Relaxed point defects in Cs3PS4 (Pnma)

Each is one defect in a periodic cell, named by the atoms that it adds and removes. Nearby atoms may have rearranged, and its site needn't be the most stable one. Unless it was free, the lattice is the bulk crystal's, which may come from another functional.

S in place of one Cs atom (Cs23P8S33, charge -2, atomic moments summing to 0.6 μB), relaxed in r2SCAN:
64
Lattice="9.6967 0 9.5738 -9.6967 0 9.5738 0 -11.7676 9.5738" pbc="T T T"
Cs 1.567 -2.81 4.01
S -1.789 -1.09 4.472
Cs -1.071 -6.522 6.621
Cs 4.468 -0.456 6.734
S -2.544 -3.215 6.926
Cs -4.987 -0.573 6.951
S 2.069 -3.029 7.446
Cs -0.291 -0.502 7.663
S -0.387 -8.863 9.069
S -3.291 -7.208 9.285
P 2.182 -2.842 9.477
P -2.264 -8.883 9.885
S 3.121 -1.071 9.94
S 3.23 -4.423 10.251
S 0.314 -2.807 10.307
S -6.467 -1.322 10.273
Cs -3.237 -3.027 10.478
Cs 6.453 -2.707 10.47
Cs 0.262 -6.293 11.352
Cs 0.296 -11.325 11.487
S -2.124 -8.851 11.92
S 2.68 -8.823 12.126
Cs -4.533 -6.36 12.478
Cs 5.131 -6.311 12.468
S 8.004 -4.364 13.458
S -1.641 -1.61 13.544
Cs 1.563 -3.121 13.58
S -4.59 -3.031 13.812
S 5.088 -2.904 13.863
S -1.791 -4.895 14.068
P 2.561 -8.764 14.176
P -6.748 -8.878 14.314
P -2.651 -3.087 14.497
P 7.047 -2.895 14.484
S 1.574 -7.035 14.707
S 1.572 -10.452 14.816
S -4.829 -8.836 15.017
S 4.422 -8.752 14.99
S -7.653 -7.195 15.02
Cs -1.512 -8.733 15.292
Cs 4.382 -5.408 16.435
Cs -5.124 -5.342 16.5
S -2.619 -2.805 16.526
S 2.072 -2.762 17.058
Cs -0.275 -5.362 17.31
Cs -6.409 -8.945 18.212
Cs 3.3 -8.971 18.378
S -3.133 -7.25 18.355
S -0.186 -8.829 18.586
S -3.029 -10.603 18.699
S 6.464 -10.604 18.894
P 2.184 -2.916 19.094
P -2.148 -8.82 19.208
S 3.118 -4.679 19.6
S 0.305 -2.965 19.899
S -2.257 -8.554 21.244
Cs 0.25 -11.08 21.436
Cs 0.395 -6.538 21.472
S 2.883 -8.85 21.831
Cs 5.142 -11.337 22.097
Cs -4.256 -11.098 22.111
S -1.603 -9.162 23.656
S 2.14 -10.63 24.535
Cs -0.784 -11.533 26.009

Cs in place of one S atom (Cs25P8S31, charge +1), relaxed in r2SCAN:
64
Lattice="9.6967 0 9.5738 -9.6967 0 9.5738 0 -11.7676 9.5738" pbc="T T T"
S -1.426 -1.407 4.319
Cs 2.038 -0.208 4.727
P -2.594 -2.972 4.992
Cs -5.237 -0.412 6.834
S -2.693 -2.902 7.032
Cs 4.889 -0.554 7.137
S 2.148 -2.692 7.349
Cs -0.222 -5.298 7.592
Cs -0.533 -0.421 7.72
S -0.245 -8.693 8.948
S -3.076 -6.959 9.145
P 2.203 -2.857 9.407
P -2.124 -8.657 9.764
S 3.086 -4.638 9.913
S 0.296 -2.84 10.158
S 3.248 -1.29 10.189
S -6.633 -1.348 10.256
Cs 6.418 -3.34 10.531
Cs -3.292 -3.069 10.521
Cs -0.039 -11.413 11.154
Cs 0.35 -6.299 11.503
S -2.067 -8.695 11.809
S 2.407 -9.13 12.279
Cs 4.934 -6.58 12.43
Cs -4.596 -6.347 12.369
Cs -8.123 -3.703 13.346
Cs 1.644 -3.077 13.46
S -1.826 -4.68 13.796
S 5.22 -2.807 13.785
S -1.689 -1.322 13.837
S -4.64 -2.843 13.872
S 7.88 -4.771 13.957
P -7.052 -8.753 14.196
P 2.332 -8.695 14.348
P -2.681 -2.972 14.52
S 1.938 -6.658 14.568
S -7.985 -7.006 14.729
S 4.308 -9.088 15.044
S -5.154 -8.766 14.98
Cs -1.638 -8.433 15.234
Cs 8.011 -8.58 15.275
Cs 4.619 -5.37 16.347
Cs -5.192 -5.349 16.357
S -2.594 -3.045 16.565
S 2.193 -2.88 16.978
Cs -0.334 -0.468 16.981
Cs -0.162 -5.41 17.079
Cs -6.451 -8.677 18.313
Cs 3.377 -8.639 18.372
S -0.286 -8.868 18.504
S -3.257 -10.372 18.581
S 6.603 -10.341 18.701
S -3.059 -7.012 18.702
P 2.148 -2.99 19.018
P -2.196 -8.776 19.277
S 3.08 -4.723 19.599
S 0.205 -3.039 19.677
Cs 0.218 -6.488 20.996
Cs 0.392 -11.295 21.247
S -2.127 -8.847 21.323
S 2.736 -8.857 21.731
Cs -4.395 -11.268 21.817
Cs 5.325 -11.25 21.976
S 1.625 -10.36 24.498

Cs in place of one S atom (Cs25P8S31, charge +3), relaxed in r2SCAN:
64
Lattice="9.6967 0 9.5738 -9.6967 0 9.5738 0 -11.7676 9.5738" pbc="T T T"
S -1.398 -1.383 4.324
Cs 2.015 -0.388 4.734
P -2.552 -2.957 4.996
Cs -5.281 -0.47 6.866
S -2.665 -2.871 7.033
Cs 4.915 -0.61 7.205
S 2.145 -2.649 7.368
Cs -0.192 -5.27 7.59
Cs -0.564 -0.408 7.772
S -0.165 -8.73 9.051
S -2.982 -6.953 9.255
P 2.176 -2.79 9.43
P -2.051 -8.68 9.841
S 3.089 -4.55 9.958
S 0.264 -2.796 10.162
S 3.184 -1.191 10.196
S -6.672 -1.472 10.256
Cs 6.423 -2.973 10.448
Cs -3.294 -3.238 10.511
Cs -0.138 -11.608 11.08
Cs 0.226 -6.137 11.428
S -1.979 -8.765 11.884
S 2.295 -9.168 12.276
Cs 5.225 -6.179 12.251
Cs -4.569 -6.407 12.458
Cs -8.037 -3.85 13.275
Cs 1.665 -2.795 13.42
S -1.803 -4.652 13.797
S 5.262 -2.826 13.772
S -4.644 -2.853 13.868
S -1.721 -1.285 13.86
P 2.809 -8.379 13.97
S 7.955 -4.748 13.989
P -7.095 -8.79 14.204
S 2.026 -6.704 14.544
P -2.684 -2.956 14.523
S -8.027 -7.066 14.795
S -5.202 -8.814 14.979
S 4.178 -9.236 15.066
Cs 8.205 -8.636 15.319
Cs -1.961 -8.552 15.385
Cs -5.237 -5.309 16.366
Cs 4.749 -5.302 16.431
S -2.603 -3.054 16.566
S 2.196 -3.015 16.961
Cs -0.279 -0.549 16.966
Cs -0.249 -5.44 17.072
Cs -6.471 -8.604 18.158
S -3.335 -10.325 18.512
S -0.351 -8.852 18.542
Cs 3.474 -8.536 18.594
S 6.631 -10.321 18.716
S -3.107 -6.97 18.669
P 2.128 -3.122 19.003
P -2.286 -8.748 19.264
S 3.074 -4.847 19.594
S 0.186 -3.178 19.651
Cs 0.151 -6.518 21.032
Cs 0.295 -11.236 21.22
S -2.297 -8.832 21.314
Cs -4.346 -11.466 21.662
S 2.677 -8.844 21.745
Cs 5.273 -11.226 22.022
S 1.601 -10.422 24.47

Cs in place of one S atom (Cs25P8S31, charge +2, atomic moments summing to 0.5 μB), loosely relaxed in r2SCAN:
64
Lattice="9.6967 0 9.5738 -9.6967 0 9.5738 0 -11.7676 9.5738" pbc="T T T"
S -1.397 -1.428 4.325
Cs 2.05 -0.292 4.732
P -2.575 -2.987 4.989
Cs -5.238 -0.442 6.847
S -2.691 -2.916 7.028
Cs 4.892 -0.6 7.216
S 2.143 -2.673 7.363
Cs -0.205 -5.278 7.587
Cs -0.57 -0.444 7.757
S -0.215 -8.683 9
S -3.036 -6.934 9.189
P 2.194 -2.863 9.418
P -2.1 -8.645 9.801
S 3.072 -4.652 9.901
S 0.285 -2.849 10.167
S 3.235 -1.308 10.231
S -6.667 -1.366 10.274
Cs 6.43 -3.251 10.498
Cs -3.294 -3.157 10.526
Cs -0.107 -11.486 11.125
Cs 0.283 -6.236 11.487
S -2.055 -8.709 11.844
S 2.434 -9.143 12.231
Cs -4.609 -6.357 12.403
Cs 5.041 -6.446 12.359
Cs -8.119 -3.733 13.331
Cs 1.652 -2.97 13.443
S -1.845 -4.685 13.808
S 5.24 -2.812 13.774
S -1.688 -1.321 13.834
S -4.646 -2.832 13.884
S 7.898 -4.79 13.961
P -7.076 -8.764 14.188
P 2.555 -8.583 14.166
P -2.684 -2.964 14.522
S 1.967 -6.705 14.566
S -7.984 -7.013 14.737
S -5.178 -8.782 14.955
S 4.283 -9.165 15.065
Cs 8.165 -8.578 15.271
Cs -1.88 -8.39 15.353
Cs -5.209 -5.316 16.344
Cs 4.642 -5.315 16.399
S -2.592 -3.045 16.566
S 2.187 -2.906 16.986
Cs -0.318 -0.493 16.955
Cs -0.189 -5.413 17.079
Cs -6.486 -8.638 18.192
S -0.315 -8.863 18.503
Cs 3.471 -8.572 18.494
S -3.308 -10.332 18.55
S 6.628 -10.314 18.687
S -3.083 -6.986 18.702
P 2.133 -3.013 19.027
P -2.228 -8.759 19.271
S 3.074 -4.74 19.614
S 0.188 -3.078 19.669
Cs 0.199 -6.508 20.989
Cs 0.372 -11.278 21.23
S -2.173 -8.848 21.317
Cs -4.334 -11.36 21.744
S 2.711 -8.857 21.728
Cs 5.306 -11.253 21.977
S 1.618 -10.381 24.488

P in place of one S atom (Cs24P9S31, charge -1), loosely relaxed in r2SCAN:
64
Lattice="9.6967 0 9.5738 -9.6967 0 9.5738 0 -11.7676 9.5738" pbc="T T T"
Cs 1.569 -2.713 3.932
S -1.752 -1.241 4.317
Cs 4.554 -0.462 6.793
Cs -5.175 -0.445 6.786
S -2.752 -2.944 7.009
S 2.129 -2.96 7.371
Cs -0.338 -5.415 7.562
Cs -0.34 -0.469 7.578
S -0.275 -8.809 8.977
S -3.149 -7.123 9.089
P 2.179 -2.963 9.412
P -2.186 -8.808 9.731
S -6.545 -1.259 10.037
S 3.139 -4.652 10.054
S 3.143 -1.283 10.071
S 0.266 -2.959 10.162
Cs 6.417 -2.989 10.487
Cs -3.287 -2.897 10.485
Cs 0.366 -11.237 11.578
Cs 0.35 -6.379 11.592
S -2.133 -8.815 11.775
S 2.755 -8.783 12.085
Cs -4.534 -6.365 12.337
Cs 5.148 -6.364 12.39
Cs 1.567 -3.013 13.467
S -4.582 -2.964 13.795
S 5.086 -2.937 13.786
S -1.715 -4.648 13.876
S 7.977 -4.608 13.884
S -1.711 -1.274 13.891
P 2.652 -8.908 14.18
P -7.028 -8.834 14.182
P -2.669 -2.964 14.538
P 7 -2.933 14.537
P 1.72 -10.631 14.835
S -7.99 -7.152 14.843
S 1.761 -7.097 14.798
S -5.116 -8.836 14.935
S 4.64 -8.776 14.883
Cs -1.401 -8.829 15.193
Cs 8.07 -8.826 15.281
Cs -5.173 -5.439 16.36
Cs 4.513 -5.433 16.35
S -2.709 -2.972 16.584
S 2.113 -2.927 16.92
Cs -0.3 -5.441 17.125
Cs -0.339 -0.46 17.161
Cs 3.18 -8.865 18.071
Cs -6.396 -8.808 18.287
S -0.282 -8.82 18.597
S -3.154 -10.5 18.708
S 6.55 -10.495 18.66
S -3.133 -7.113 18.708
P 2.182 -2.941 18.965
P -2.189 -8.813 19.353
S 3.141 -4.633 19.597
S 0.277 -2.941 19.73
Cs 0.322 -11.304 21.154
Cs 0.346 -6.328 21.18
S -2.119 -8.818 21.395
S 2.718 -8.83 21.71
Cs 5.175 -11.283 21.908
Cs -4.581 -11.28 21.99
S 1.7 -10.519 24.406
